Relaxed surfaces of Cs3RbPtTe (Pmn21)

Miller indices refer to the conventional cell with roughly a = 5.7 Å, b = 8.4 Å, c = 10.5 Å. A slab's termination, or an adsorbate's site, needn't be the most stable one. Unless it was free, the lattice is the bulk crystal's, which may come from another functional.

A (111) slab (18 Cs, 6 Pt, 6 Rb and 6 Te atoms), relaxed in r2SCAN+rVV10 with the first 14 atoms held:
36
Lattice="10.4292 0 0 2.9845 11.4322 0 0 0 29.0984" pbc="T T F"
Rb 10.24 7.52 12.32
Cs 6.437 5.717 12.484
Cs 2.839 4.274 12.955
Rb 10.601 1.32 13.389
Te 9.635 4.596 14.2
Te 11.206 10.292 14.245
Cs 6.388 2.149 14.459
Cs 7.574 9.144 14.825
Pt 2.962 0.837 15.109
Pt 4.466 6.55 15.116
Cs 3.976 9.743 16.22
Cs 11.469 6.928 16.53
Rb 7.256 5.577 16.614
Cs 3.452 3.774 16.779
Cs 9.429 7.809 8.303
Cs 4.875 8.909 8.638
Rb 3.471 3.294 9.084
Te 2.11 6.56 9.797
Te 0.882 0.82 9.922
Cs 9.221 3.896 10.354
Cs 10.666 11.276 10.56
Pt 7.515 8.451 10.744
Pt 5.998 2.711 11.138
Cs 3.997 0.162 11.864
Cs 3.855 8.782 12.408
Cs 10.316 2.268 17.604
Rb 10.523 10.995 17.819
Cs 3.447 0.066 18.605
Te 8.306 8.29 18.645
Te 6.45 2.873 18.854
Cs 4.638 7.142 18.921
Pt 3.126 10.326 19.13
Pt 1.697 5.029 19.406
Cs 9.024 5.059 20.489
Cs 11.566 8.315 20.63
Rb 3.777 3.422 21.064

A (011) slab (12 Cs, 4 Pt, 4 Rb and 4 Te atoms), relaxed in r2SCAN+rVV10 with the first 7 atoms held:
24
Lattice="5.5791 0 0 0 13.6425 0 0 0 29.2725" pbc="T T F"
Rb 2.79 12.63 12.667
Cs 0 1.957 13.738
Te 2.79 9.358 13.938
Rb 0 7.238 14.356
Cs 2.79 4.422 14.917
Pt 2.79 0.915 15.362
Cs 0 11.61 15.35
Cs 0 7.282 7.878
Cs 2.79 11.939 8.403
Pt 2.79 8.702 8.82
Te 0 13.488 10.519
Cs 2.79 2.647 10.756
Cs 0 9.692 11.039
Cs 2.79 6.574 11.326
Pt 0 4.822 12.111
Cs 2.79 8.402 17.454
Te 0 5.571 17.591
Cs 0 1.634 17.811
Cs 2.79 12.252 17.951
Pt 0 10.513 18.648
Rb 2.79 4.29 19.492
Cs 0 8.071 20.397
Te 2.79 1.084 20.549
Rb 0 12.824 21.3
